Relaxed crystal structures

InN (P63mc), relaxed in r2SCAN+rVV10:
{"group": "P6_3mc", "cell": {"a": 3.531, "c": 11.469}, "sites": [["In", "2a", 0, 0, 0], ["In", "2b", "1/3", "2/3", 0.2504], ["N", "2a", 0, 0, 0.1887], ["N", "2b", "1/3", "2/3", 0.4386]]}

InN (R3m), relaxed in r2SCAN+rVV10:
{"group": "R3m", "cell": {"a": 3.534, "c": 25.771}, "sites": [["In", "3a", 0, 0, 0], ["In", "3a", 0, 0, 0.2223], ["In", "3a", 0, 0, 0.778], ["N", "3a", 0, 0, 0.0841], ["N", "3a", 0, 0, 0.3061], ["N", "3a", 0, 0, 0.8619]]}

In3GaN4 (I-42m), relaxed in r2SCAN+rVV10:
{"group": "I-42m", "cell": {"a": 4.865, "c": 9.689}, "sites": [["Ga", "2a", 0, 0, 0], ["In", "2b", 0, 0, 0.5], ["In", "4d", 0, 0.5, 0.25], ["N", "8i", 0.2322, 0.2322, 0.1174]]}

In15AlN16 (I-43m), relaxed in r2SCAN+rVV10:
{"group": "I-43m", "cell": {"a": 9.89}, "sites": [["Al", "2a", 0, 0, 0], ["In", "6b", 0, 0.5, 0.5], ["In", "24g", 0.2465, 0.2465, 0.0004], ["N", "8c", 0.1122, 0.1122, 0.1122], ["N", "24g", 0.3733, 0.3733, 0.1243]]}

In15GaN16 (I-43m), relaxed in r2SCAN+rVV10:
{"group": "I-43m", "cell": {"a": 9.908}, "sites": [["Ga", "2a", 0, 0, 0], ["In", "6b", 0, 0.5, 0.5], ["In", "24g", 0.2473, 0.2473, 0], ["N", "8c", 0.1154, 0.1154, 0.1154], ["N", "24g", 0.3736, 0.3736, 0.1243]]}

YIn15N16 (I-43m), relaxed in r2SCAN+rVV10:
{"group": "I-43m", "cell": {"a": 10.003}, "sites": [["Y", "2a", 0, 0, 0], ["In", "6b", 0, 0.5, 0.5], ["In", "24g", 0.2515, 0.2515, 0.001], ["N", "8c", 0.1289, 0.1289, 0.1289], ["N", "24g", 0.3759, 0.3759, 0.1256]]}

In15GaN16 (P3m1), relaxed in r2SCAN+rVV10:
{"group": "P3m1", "cell": {"a": 7.033, "c": 11.352}, "sites": [["Ga", "1a", 0, 0, 0.0006], ["In", "3d", 0.5007, 0.4993, -0.0007], ["In", "1c", "2/3", "1/3", 0.2509], ["In", "3d", 0.165, 0.835, 0.2454], ["In", "1a", 0, 0, 0.499], ["In", "3d", 0.4989, 0.5011, 0.4995], ["In", "1c", "2/3", "1/3", 0.7479], ["In", "3d", 0.1649, 0.8351, 0.7534], ["N", "1a", 0, 0, 0.1746], ["N", "3d", 0.5004, 0.4996, 0.1887], ["N", "1c", "2/3", "1/3", 0.4412], ["N", "3d", 0.1662, 0.8338, 0.4362], ["N", "1a", 0, 0, 0.688], ["N", "3d", 0.4985, 0.5015, 0.6907], ["N", "1c", "2/3", "1/3", 0.9375], ["N", "3d", 0.1561, 0.8439, 0.9451]]}

In15GaN16 (P-42m), relaxed in r2SCAN+rVV10:
{"group": "P-42m", "cell": {"a": 9.911, "c": 4.955}, "sites": [["Ga", "1a", 0, 0, 0], ["In", "1d", 0.5, 0.5, 0], ["In", "2e", 0.5, 0, 0], ["In", "4n", 0.2462, 0.2462, 0.0002], ["In", "4k", 0.2436, 0, 0.5], ["In", "4j", 0.249, 0.5, 0.5], ["N", "4n", 0.1149, 0.1149, 0.2312], ["N", "4n", 0.3732, 0.3732, 0.2483], ["N", "8o", 0.3731, 0.1238, 0.7472]]}
